Relaxed surfaces of Ba12Pd5Cu (C2/m)

Miller indices refer to the conventional cell with roughly a = 8.0 Å, b = 14.2 Å, c = 15.2 Å, beta = 90.0°. A slab's termination, or an adsorbate's site, needn't be the most stable one. Unless it was free, the lattice is the bulk crystal's, which may come from another functional.

A (001) slab (12 Ba, 1 Cu and 5 Pd atoms), relaxed in r2SCAN+rVV10 with the first 6 atoms held:
18
Lattice="7.924 0 0 3.962 6.8628 0 0 0 26.762" pbc="T T F"
Ba 3.973 2.287 11.341
Ba 7.935 4.576 11.341
Ba 0.01 0 11.364
Ba 5.252 0 15.39
Ba 1.363 2.33 15.388
Ba 5.325 4.533 15.388
Ba 5.295 0 7.959
Ba 1.332 2.287 7.96
Ba 5.294 4.576 7.96
Pd 2.648 0 9.623
Pd 6.617 2.284 9.623
Pd 2.655 4.579 9.623
Cu 0.018 0 17.121
Pd 3.98 2.288 17.128
Pd 7.942 4.575 17.128
Ba 2.708 0 18.812
Ba 6.597 2.33 18.812
Ba 2.635 4.533 18.812
